Relaxed structures: W(110) on N-ended Ta2N(−12−11) (ε-Fe2N structure)

The metal film is strained to fit the substrate, and the learned potential PET-MAD placed it. DFT then relaxed the substrate's upper half and the film's two nearest planes, with the rest of the film rigid.

The substrate's slab alone (24 N and 48 Ta atoms), relaxed in r2SCAN+rVV10:
72
Lattice="7.2167 0 0 2.8489 14.1494 0 0 0 27.529" pbc="T T F"
N 7.007 1.796 5.5
N 3.145 6.513 5.501
N 8.431 8.871 5.5
N 4.569 13.588 5.501
Ta 7.266 3.865 5.649
Ta 5.224 6.359 5.649
Ta 8.691 10.94 5.649
Ta 6.649 13.434 5.649
Ta 1.958 1.602 5.676
Ta 3.382 8.676 5.676
Ta 4.875 1.981 5.88
Ta 2.906 4.387 5.88
Ta 6.299 9.056 5.88
Ta 4.33 11.462 5.88
Ta 8.278 6.776 5.95
Ta 9.702 13.851 5.95
N 6.759 5.533 6.813
N 8.183 12.608 6.813
Ta 7.16 1.908 7.843
Ta 5.253 4.3 7.81
Ta 3.284 6.641 7.844
Ta 8.584 8.983 7.843
Ta 6.677 11.374 7.81
Ta 4.708 13.716 7.844
N 5.013 2.166 7.97
N 3.113 4.486 7.971
N 6.437 9.24 7.97
N 4.537 11.561 7.971
Ta 4.836 0.018 8.198
Ta 2.894 2.368 8.208
Ta 0.973 4.736 8.197
Ta 6.26 7.093 8.198
Ta 4.318 9.442 8.208
Ta 2.398 11.811 8.197
N 1.424 1.166 9.18
N 2.849 8.241 9.18
Ta 5.22 2.312 10.129
Ta 3.297 4.66 10.129
Ta 6.644 9.386 10.129
Ta 4.721 11.734 10.129
Ta 8.61 7.049 10.199
Ta 10.035 14.123 10.199
N 5.065 0.176 10.375
N 1.173 4.93 10.375
N 6.489 7.251 10.375
N 2.597 12.005 10.375
Ta 2.927 0.447 10.511
Ta 1.016 2.781 10.511
Ta 6.257 5.122 10.54
Ta 4.351 7.522 10.511
Ta 2.441 9.855 10.511
Ta 7.681 12.197 10.54
N 4.735 3.876 11.488
N 6.159 10.951 11.488
Ta 3.233 2.647 12.395
Ta 4.658 9.722 12.395
Ta 5.227 0.345 12.538
Ta 1.371 5.056 12.538
Ta 6.652 7.42 12.538
Ta 2.795 12.131 12.538
Ta 6.292 3.037 12.612
Ta 4.219 5.569 12.612
Ta 7.717 10.111 12.612
Ta 5.644 12.644 12.612
N 3.087 0.566 12.834
Ta 0.91 0.745 12.796
N 1.164 2.914 12.834
N 4.511 7.641 12.834
Ta 2.334 7.819 12.796
N 2.589 9.989 12.834
N 8.124 6.651 13.644
N 9.549 13.726 13.644

The strained film alone (60 W atoms), relaxed in r2SCAN+rVV10:
60
Lattice="7.2167 0 0 2.8489 14.1494 0 0 0 27.529" pbc="T T F"
W 2.868 0.311 15.817
W 7.388 1.254 15.817
W 4.691 2.198 15.817
W 1.994 3.141 15.817
W 6.514 4.084 15.817
W 3.817 5.027 15.817
W 8.337 5.971 15.817
W 5.641 6.914 15.817
W 2.944 7.857 15.817
W 7.464 8.801 15.817
W 4.767 9.744 15.817
W 9.287 10.687 15.817
W 6.59 11.63 15.817
W 3.893 12.574 15.817
W 8.413 13.517 15.817
W 5.128 0.788 18.021
W 2.431 1.731 18.021
W 6.951 2.674 18.021
W 4.255 3.618 18.021
W 1.558 4.561 18.021
W 6.078 5.504 18.021
W 3.381 6.447 18.021
W 7.901 7.391 18.021
W 5.204 8.334 18.021
W 2.508 9.277 18.021
W 7.027 10.221 18.021
W 4.331 11.164 18.021
W 8.851 12.107 18.021
W 6.154 13.051 18.021
W 3.457 13.994 18.021
W 2.867 0.315 20.291
W 7.387 1.258 20.291
W 4.69 2.202 20.291
W 1.993 3.145 20.291
W 6.513 4.088 20.291
W 3.816 5.031 20.291
W 8.336 5.975 20.291
W 5.64 6.918 20.291
W 2.943 7.861 20.291
W 7.463 8.805 20.291
W 4.766 9.748 20.291
W 9.286 10.691 20.291
W 6.589 11.634 20.291
W 3.892 12.578 20.291
W 8.412 13.521 20.291
W 5.127 0.787 22.526
W 2.43 1.73 22.526
W 6.95 2.673 22.526
W 4.253 3.616 22.526
W 1.556 4.56 22.526
W 6.076 5.503 22.526
W 3.38 6.446 22.526
W 7.899 7.39 22.526
W 5.203 8.333 22.526
W 2.506 9.276 22.526
W 7.026 10.22 22.526
W 4.329 11.163 22.526
W 8.849 12.106 22.526
W 6.152 13.049 22.526
W 3.456 13.993 22.526
